Relaxed structures: amorphous Zn46In26Hf15Ga13 oxide

A learned potential made each cell by melting and quenching, and DFT then relaxed it at 0 K.

A cell of the glass, with its volume free (Ga5Hf7In11O58Zn20), relaxed in r2SCAN+rVV10:
101
Lattice="10.7387 0 0 0 10.7387 0 0 0 10.7387" pbc="T T T"
O 10.617 2.2 0.041
Ga 0.035 4.047 0.243
Zn 1.404 9.488 0.183
O 8.069 7.393 0.262
O 7.604 10.147 0.623
O 1.764 3.866 0.828
O 9.716 5.447 0.811
Hf 3.239 2.459 1.077
O 8.045 1.859 1.269
O 5.354 2.45 1.357
O 4.779 5.921 1.539
Zn 2.735 5.474 1.595
O 10.305 10.693 1.671
O 7.239 4.431 1.764
Zn 0.607 7.286 1.788
O 1.968 8.808 1.818
Zn 6.521 0.637 1.967
Zn 0.323 1.775 2.03
In 8.067 6.341 2.045
In 4.715 8.161 1.971
O 2.158 1.195 2.296
Ga 5.425 4.257 2.314
Zn 8.863 9.528 2.251
O 4.934 10.387 2.429
Ga 8.464 3.228 2.468
O 10.309 3.444 2.581
O 9.595 7.78 2.614
O 3.569 3.784 2.664
O 1.508 6.062 3.076
O 6.509 7.531 3.081
In 1.266 10.149 3.23
O 7.653 10.473 3.422
Zn 0.77 4.382 3.847
O 3.767 8.507 3.824
O 8.351 5.655 4.091
O 8.15 2.716 4.189
O 5.728 4.269 4.181
Hf 4.313 10.54 4.309
Zn 6.974 8.926 4.372
O 10.513 0.492 4.471
Zn 6.384 6.044 4.517
Zn 8.591 0.889 4.637
In 9.851 7.008 4.604
O 0.723 8.404 4.63
In 3.77 3.486 4.76
In 2.464 7.228 4.766
O 4.916 1.654 4.885
O 2.43 0.009 5.052
O 1.739 3.236 5.104
Zn 6.518 2.757 5.336
Zn 8.961 4.153 5.334
O 3.561 5.582 5.305
O 10.636 5.305 5.539
O 8.682 8.591 5.513
O 5.562 9.632 5.582
Zn 10.285 9.64 5.612
In 0.998 1.481 5.935
O 6.351 6.857 6.233
O 7.564 1.091 6.33
O 10.066 2.72 6.541
O 7.507 3.929 6.715
O 2.918 7.925 6.836
O 4.32 3.551 7.013
Zn 4.871 7.983 6.97
Zn 7.674 8.15 7.036
Ga 3.691 5.311 7.108
Zn 2.479 9.799 7.079
O 0.517 10.354 7.109
In 5.968 0.237 7.262
In 0.577 4.199 7.296
Zn 8.457 2.341 7.561
O 3.877 0.261 7.733
O 1.776 2.331 7.88
In 6.666 5.42 7.861
O 2.047 5.467 7.872
O 6.186 9.063 8.116
O 10.696 7.619 8.19
O 4.714 6.276 8.304
Hf 3.833 2.277 8.53
O 7.967 7.013 8.548
Ga 10.404 9.422 8.476
O 5.696 1.558 8.96
Hf 1.939 7.172 9.018
O 8.679 9.794 9.068
O 10.42 4.786 9.171
O 2.451 9.089 9.228
O 8.354 1.955 9.379
Zn 1.172 1.47 9.487
Zn 4.023 10.113 9.741
O 6.496 4.743 9.794
Hf 9.565 6.545 9.77
O 0.231 10.553 9.838
Hf 7.07 8.753 9.977
O 3.927 3.533 10.058
O 3.02 1.071 10.245
Zn 4.613 5.469 10.225
In 6.689 2.813 10.419
Hf 9.151 0.619 10.617
O 2.839 6.402 10.558
O 0.425 7.544 10.572
O 5.171 8.829 10.716

A cell of the glass, with its volume free (Ga6Hf6In12O59Zn20), relaxed in r2SCAN+rVV10:
103
Lattice="10.7766 0 0 0 10.7766 0 0 0 10.7766" pbc="T T T"
O 10.198 1.483 0.115
O 2.694 2.2 0.052
O 5.455 3.722 0.098
Zn 1.361 0.661 0.171
O 5.863 6.56 0.21
O 0.393 7.093 0.385
O 8.065 8.914 0.443
Ga 4.482 2.147 0.463
O 8.2 3.666 0.566
O 3.03 5.41 0.558
O 7.473 0.83 0.942
Hf 9.331 10.529 0.91
Zn 2.135 3.792 1.007
Hf 10.026 3.223 1.169
Ga 9.582 6.569 1.313
O 5.394 9.574 1.294
In 6.701 4.931 1.396
Zn 6.55 7.92 1.517
Zn 0.841 8.55 1.515
O 2.811 8.438 1.601
O 0.455 10.512 1.75
O 5.139 1.683 2.105
Zn 3.401 6.567 2.065
O 9.999 4.985 2.242
O 7.849 6.551 2.238
O 1.1 3.056 2.463
O 10.014 7.987 2.526
Hf 6.488 0.063 2.738
O 2.485 0.899 2.85
O 9.591 2.036 2.808
O 8.556 10.356 2.854
O 5.115 6.142 2.985
O 7.059 4.047 3.308
O 2.021 6.153 3.341
In 2.848 9.644 3.289
Hf 0.556 1.16 3.454
Ga 8.646 8.649 3.536
Ga 4.002 1.631 3.57
O 6.697 8.724 3.576
In 0.723 4.625 3.809
Zn 8.378 5.505 3.875
Zn 8.188 2.541 3.988
O 4.604 10.664 4.041
O 6.767 1.259 4.27
O 0.967 10.049 4.337
O 3.656 3.186 4.413
In 5.309 4.44 4.363
Hf 5.512 7.424 4.648
O 3.6 8.205 4.586
O 9.906 5.284 4.975
Ga 2.546 6.626 5.051
O 0.472 1.931 5.273
O 6.973 6.145 5.282
O 9.134 8.525 5.313
O 4.203 5.903 5.64
Ga 0.135 9.046 5.614
O 1.672 4.943 5.794
O 8.229 2.961 5.928
O 1.114 7.501 5.905
Zn 4.448 9.983 5.877
Zn 6.546 1.852 6.134
O 5.508 3.571 6.359
O 5.722 8.458 6.413
In 3.358 3.935 6.642
Zn 7.975 7.606 6.591
Zn 1.385 0.872 6.735
Hf 10.736 5.906 6.735
Zn 9.947 2.735 6.759
O 5.593 0.454 6.99
In 7.168 4.694 7.014
O 2.858 10.123 7.017
O 0.118 9.934 7.22
O 8.794 6.008 7.365
O 2.809 2.127 7.588
Zn 6.818 9.915 7.677
O 0.018 4.289 7.878
Zn 4.764 7.708 8.025
O 0.125 1.679 8.097
O 5.826 6.015 8.276
O 0.366 7.172 8.407
O 7.871 8.423 8.37
In 1.605 8.975 8.428
In 3.953 0.542 8.454
Zn 9.808 0.218 8.645
O 7.917 3.617 8.618
O 2.853 4.69 8.633
Zn 1.372 3.049 8.861
O 7.889 0.449 8.963
O 5.114 9.35 9.101
Zn 9.372 4.737 9.235
O 3.113 7.551 9.221
Zn 7.148 6.916 9.483
Zn 9.606 7.997 9.526
In 4.524 5.297 9.798
In 1.549 6.031 9.819
O 2.528 10.341 9.841
O 5.352 1.218 9.9
In 7.281 2.285 9.999
O 10.413 9.694 10.031
O 8.824 6.278 10.302
In 6.565 10.134 10.355
O 0.508 4.106 10.502
Zn 3.773 8.961 10.704

A cell of the glass, with its volume free (Ga6Hf6In10O55Zn19), relaxed in r2SCAN+rVV10:
96
Lattice="10.649 0 0 0 10.649 0 0 0 10.649" pbc="T T T"
O 2.488 0.561 0.119
O 1.464 3.349 0.255
O 5.993 7.806 0.253
O 7.83 10.072 0.315
In 5.835 5.734 0.472
O 0.818 6.277 0.637
O 8.386 6.687 0.638
O 0.345 9.132 0.669
Ga 7.671 8.357 0.902
O 10.398 1.107 1
Zn 2.266 5.044 0.987
Zn 3.397 9.635 1.135
O 6.245 3.745 1.192
Ga 5.404 1.652 1.29
O 9.035 3.631 1.342
Zn 2.092 2.002 1.458
Zn 8.682 0.549 1.732
Zn 9.552 5.525 1.7
O 3.948 2.628 2.071
O 4.679 0.076 2.158
Zn 0.816 7.307 2.3
O 2.511 8.414 2.327
O 6.994 1.378 2.359
Zn 0.652 10.049 2.444
O 5.219 6.108 2.509
O 7.598 8.728 2.746
Ga 4.542 4.266 2.848
Hf 7.529 3.362 2.876
O 1.702 0.934 3.029
O 2.902 5.186 2.994
O 7.924 5.36 3.094
O 0.052 5.663 3.233
Zn 6.119 10.073 3.334
Zn 3.59 1.207 3.537
In 3.662 7.26 3.544
O 9.533 0.285 3.558
O 0.035 8.545 3.573
In 6.682 6.878 3.782
O 5.859 3.663 3.96
O 5.223 8.538 4.233
O 8.941 3.055 4.33
Zn 1.497 5.049 4.418
Hf 8.9 9.171 4.431
In 0.3 1.676 4.514
O 1.825 3.138 4.833
In 9.226 5.359 4.817
O 8.356 7.282 4.962
O 2.385 7.126 5.208
Zn 1.136 8.612 5.213
O 4.237 1.432 5.285
O 7.161 9.839 5.358
O 5.63 6.554 5.701
O 1.425 10.543 5.714
O 0.263 5.367 5.927
Zn 3.283 0.042 6.155
O 9.993 8.949 6.204
In 8.133 2.531 6.25
In 3.265 3.01 6.296
Hf 5.929 8.574 6.343
O 9.971 1.681 6.365
O 7.898 4.591 6.463
O 4.014 9.079 6.809
Zn 3.129 7.358 6.981
Hf 6.329 5.504 7.296
In 0.056 0.09 7.392
O 4.913 3.971 7.407
O 6.89 1.537 7.519
O 7.341 7.421 7.508
Ga 9.002 8.213 7.605
O 2.235 3.896 7.939
In 0.545 5.23 7.879
O 3.401 1.347 7.985
Zn 5.192 2.12 8.204
O 4.825 6.783 8.203
O 2.085 6.581 8.392
O 6.02 9.552 8.406
O 8.921 9.938 8.361
O 10.003 7.07 8.634
O 1.224 9.621 8.741
Zn 3.545 5.183 8.782
Zn 3.116 10.33 8.94
Hf 7.381 0.275 9.142
O 0.403 1.475 9.078
Zn 2.152 2.407 9.21
O 9.882 4.36 9.183
O 6.899 5.048 9.316
Ga 5.107 8.231 9.35
Zn 8.723 5.889 9.557
O 8.389 1.948 9.79
In 1.129 7.775 9.846
O 3.482 8.765 10.006
O 5.715 1.541 10.095
Zn 7.038 3.243 10.099
Ga 0.674 0.039 10.346
Hf 10.08 2.832 10.477
O 3.914 5.147 10.633

A cell of the glass, with its volume free (Ga5Hf7In11O57Zn19), relaxed in r2SCAN+rVV10:
99
Lattice="10.6548 0 0 0 10.6548 0 0 0 10.6548" pbc="T T T"
Zn 6.452 5.132 0.023
Ga 4.526 7.892 0.011
O 4.658 2.178 0.261
O 5.653 9.587 0.307
O 10.368 1.54 0.404
Hf 7.587 8.534 0.387
O 7.38 2.389 0.513
Zn 0.741 4.905 0.683
O 6.247 7.085 0.839
Zn 9.887 10.475 0.993
O 2.348 3.77 1.059
Zn 0.489 7.74 1.151
O 5.282 4.592 1.425
O 9.077 7.422 1.397
O 2.436 0.541 1.477
O 9.746 4.007 1.668
In 3.559 5.792 1.713
O 3.726 7.998 1.694
O 8.238 9.865 1.79
Zn 8.63 5.581 1.85
Ga 5.468 2.854 2.045
O 5.887 0.917 2.054
O 1.463 6.165 2.086
Ga 2.449 2.244 2.151
O 0.229 9.256 2.293
In 4.687 9.741 2.313
Zn 6.144 6.832 2.946
Zn 7.55 0.531 3.045
Zn 1.612 10.288 3.106
Ga 10.108 3.146 3.245
O 3.882 2.71 3.268
In 9.098 8.33 3.306
O 1.04 2.153 3.383
O 6.135 8.73 3.531
O 6.354 3.556 3.619
O 7.926 6.313 3.593
O 4.457 6.134 3.664
O 3.475 10.402 3.839
O 8.808 1.925 3.856
In 1.306 6.07 4.164
O 10.475 4.585 4.304
O 8.555 9.925 4.518
Zn 4.422 1.286 4.58
O 10.204 7.254 4.752
O 6.333 0.909 4.861
In 4.764 4.459 4.869
Ga 7.138 2.623 4.985
Zn 1.913 2.87 5.043
O 2.264 7.707 5.054
O 0.934 10.174 5.068
In 9.892 0.694 5.248
O 2.581 4.665 5.259
In 8.98 5.614 5.43
Zn 4.107 7.259 5.367
In 6.648 9.543 5.394
Zn 2.885 9.591 5.466
O 8.308 3.65 5.944
Zn 0.533 8.4 5.965
O 3.165 1.608 6.09
O 0.411 2.3 6.147
O 4.762 9.073 6.248
O 5.714 3.181 6.283
O 5.149 6.03 6.402
Zn 1.795 5.037 7.109
O 7.629 9.097 7.148
Zn 9.844 3.27 7.244
O 10.549 5.146 7.173
O 10.04 0.223 7.313
In 1.458 0.886 7.301
Zn 4.466 2.262 7.419
O 8.121 5.922 7.395
O 2.461 9.695 7.432
Zn 7.147 4.03 7.636
O 2.595 6.708 7.747
O 10.44 7.961 7.712
Zn 7.006 7.377 7.831
O 3.326 3.995 8.049
Hf 4.381 9.603 8.195
Hf 4.366 5.84 8.293
Hf 9.177 9.512 8.447
O 8.509 2.839 8.543
O 5.219 0.742 8.575
O 5.322 7.796 8.724
O 5.86 4.654 8.922
Hf 9.685 5.97 8.921
In 1.561 8.133 8.914
O 2.199 1.5 9.099
O 8.445 7.72 9.415
O 0.049 4.221 9.64
O 3.251 9.037 9.772
O 7.878 10.317 9.83
In 3.154 3.137 9.913
O 0.171 9.639 9.898
O 0.53 6.749 10.158
O 3.769 6.161 10.268
Hf 9.164 3.024 10.429
O 8.39 5.111 10.387
Zn 1.421 0.443 10.485
Hf 6.208 0.918 10.498

A cell of the glass, with its volume free (Ga6Hf6In12O59Zn20), relaxed in r2SCAN+rVV10:
103
Lattice="10.7907 0 0 0 10.7907 0 0 0 10.7907" pbc="T T T"
Zn 3.322 0.3 0.104
In 1.667 2.779 0.077
Ga 4.727 8.545 0.311
Zn 9.84 6.712 0.386
O 7.812 6.564 0.508
O 6.52 8.968 0.462
O 5.132 4.126 0.637
O 9.257 9.748 1.026
O 2.429 4.553 1.08
O 3.797 7.175 1.211
O 0.652 7.566 1.182
Hf 9.384 3.182 1.254
Zn 6.761 5.048 1.312
Hf 7.588 0.151 1.356
O 3.024 1.799 1.438
O 10.115 5.062 1.373
O 1.265 10.183 1.378
O 3.999 9.82 1.474
O 6.179 1.703 1.642
Zn 1.189 5.791 1.848
Zn 2.356 8.537 1.848
O 0.478 2.552 2.074
Zn 3.875 3.513 2.102
In 7.324 7.938 2.176
O 8.755 1.492 2.261
O 7.982 4.063 2.625
In 10.544 9.004 2.693
Hf 1.626 0.897 2.752
O 6.158 6.337 2.756
Ga 4.406 6.784 2.953
O 6.987 9.834 3.02
O 9.074 7.632 3.184
Zn 4.844 10.183 3.169
In 9.178 5.598 3.426
Zn 6.574 2.763 3.525
O 0.056 0.055 3.685
O 0.468 5.475 3.739
O 1.533 8.215 3.678
O 4.676 3.376 3.837
Zn 0.933 3.663 3.789
O 3.289 5.682 3.848
O 3.022 10.746 4.006
Zn 9.33 1.293 4.11
O 4.438 8.299 4.092
O 5.609 0.712 4.412
O 2.063 2.251 4.392
O 10.292 2.831 4.882
Zn 1.705 6.427 4.88
In 3.93 1.614 5.158
Ga 4.056 4.591 5.24
O 7.462 2.843 5.254
In 2.318 9.268 5.314
In 7.036 10.341 5.281
O 8.4 5.661 5.351
O 8.864 0.239 5.656
Ga 5.106 7.717 5.719
O 6.854 8.269 5.723
Zn 0.781 1.625 5.788
O 2.307 4.679 6.071
In 9.081 3.875 6.162
O 4.988 5.957 6.214
Ga 8.08 7.07 6.449
O 1.036 10.593 6.374
O 4.551 3.161 6.458
O 1.809 7.554 6.478
O 9.519 8.149 6.747
Zn 10.02 9.988 6.724
O 4.176 8.91 6.848
Zn 6.49 2.596 6.87
O 6.437 0.65 7.209
O 3.529 0.751 7.216
O 10.353 5.136 7.488
O 0.698 2.479 7.58
Hf 1.441 4.412 7.778
O 8.585 2.859 7.945
Zn 5.514 5.431 8.037
In 0.098 7.261 8
Zn 1.815 0.124 8.129
O 7.477 6.204 8.105
Zn 3.98 2.522 8.239
Hf 4.977 10.384 8.163
In 3.007 7.704 8.381
O 6.707 9.277 8.493
Zn 7.845 0.113 8.554
O 9.798 0.135 8.652
Ga 10.066 1.993 8.678
O 5.987 3.602 8.658
O 1.291 8.994 8.784
O 1.67 6.12 8.909
Zn 7.97 4.43 8.959
O 2.757 3.647 9.208
O 4.554 6.549 9.312
O 4.762 1.168 9.621
In 7.529 7.793 9.618
O 9.655 7.896 9.641
O 3.959 9.287 9.6
O 1.644 0.787 9.912
O 7.501 0.954 10.283
O 10.419 2.837 10.271
In 0.085 9.763 10.356
Zn 3.668 5.319 10.542
Hf 6.096 2.485 10.556
O 7.83 3.673 10.739

A cell of the glass, with its volume free (Ga5Hf7In11O58Zn20), relaxed in r2SCAN+rVV10:
101
Lattice="10.8078 0 0 0 10.8078 0 0 0 10.8078" pbc="T T T"
O 4.483 3.11 0.037
In 5.518 4.943 0.093
O 7.432 3.763 0.151
In 1.941 7.268 0.209
O 6.52 0.796 0.295
Ga 9.914 9.347 0.495
O 1.564 2.637 0.597
Zn 10.58 3.407 0.569
O 3.652 0.732 0.734
Zn 8.026 1.783 0.928
O 8.177 8.949 0.882
Zn 3.82 9.533 0.946
Zn 2.775 4.1 1.019
O 6.937 6.332 1.013
Ga 5.154 1.709 1.1
O 0.241 8.101 1.173
O 5.518 8.798 1.24
Hf 1.601 0.686 1.269
O 9.863 5.131 1.302
O 10.473 0.044 1.469
Zn 8 4.97 1.785
O 4.415 5.027 1.934
O 2.552 7.242 2.219
O 2.419 9.956 2.293
O 8.976 2.425 2.454
In 6.847 9.438 2.646
O 1.607 4.495 2.755
O 5.537 1.997 2.895
Zn 10.681 5.534 2.954
O 1.147 1.586 3.123
Zn 1.106 8.476 3.081
Zn 5.458 3.929 3.191
Hf 9.946 0.82 3.377
Hf 3.151 5.825 3.381
O 7.111 4.831 3.581
O 8.318 10.489 3.553
Ga 1.978 3.023 3.903
Zn 3.481 10.158 3.904
O 10.466 7.215 3.993
Zn 8.401 3.383 4.147
O 5.434 10.24 4.133
O 3.707 3.753 4.172
O 7.187 8.113 4.314
O 10.766 9.968 4.38
O 9.965 4.568 4.65
Zn 6.48 6.341 4.668
O 2.382 8.852 4.716
O 4.521 6.32 4.82
Hf 5.394 1.386 4.918
In 9.16 8.696 4.865
O 1.839 5.995 5.008
O 9.63 1.775 5.114
O 3.432 0.923 5.19
O 7.056 2.536 5.338
Ga 10.792 6.069 5.544
O 1.67 2.97 5.72
Zn 1.195 10 5.825
Zn 3.735 4.618 6.002
In 2.884 7.461 6.136
In 6.163 9.127 6.071
Zn 8.216 0.986 6.324
In 10.502 3.234 6.33
O 6.115 0.375 6.591
O 4.633 2.913 6.568
O 9.566 7.247 6.598
O 8.351 9.784 6.553
O 6.583 6.997 6.703
Hf 2.873 1.851 6.957
Zn 6.472 3.386 7.029
O 0.227 5.069 7.107
O 4.334 8.676 7.147
O 1.382 0.448 7.285
O 1.464 8.589 7.309
O 3.32 5.808 7.465
Ga 8.122 6.413 7.567
O 9.493 2.022 7.746
O 7.916 4.592 7.667
Zn 4.915 6.93 7.958
Zn 10.669 8.002 8.172
Zn 8.337 9.262 8.421
O 3.901 0.745 8.518
O 2.078 2.971 8.455
O 6.899 2.256 8.552
In 2.738 9.757 8.565
In 1.55 5.018 8.713
In 5.946 0.515 8.917
In 10.74 0.831 8.942
O 6.543 9.353 9.065
Hf 8.502 3.312 9.249
O 8.439 7.228 9.25
O 9.969 9.664 9.372
O 0.575 6.827 9.467
O 10.221 4.346 9.592
O 5.651 6.498 9.587
Zn 3.005 2.031 9.921
O 1.535 0.192 10.059
O 3.278 8.598 10.153
O 9.503 1.879 10.401
O 2.689 5.395 10.44
Zn 9.796 6.149 10.396
Hf 6.721 7.921 10.646
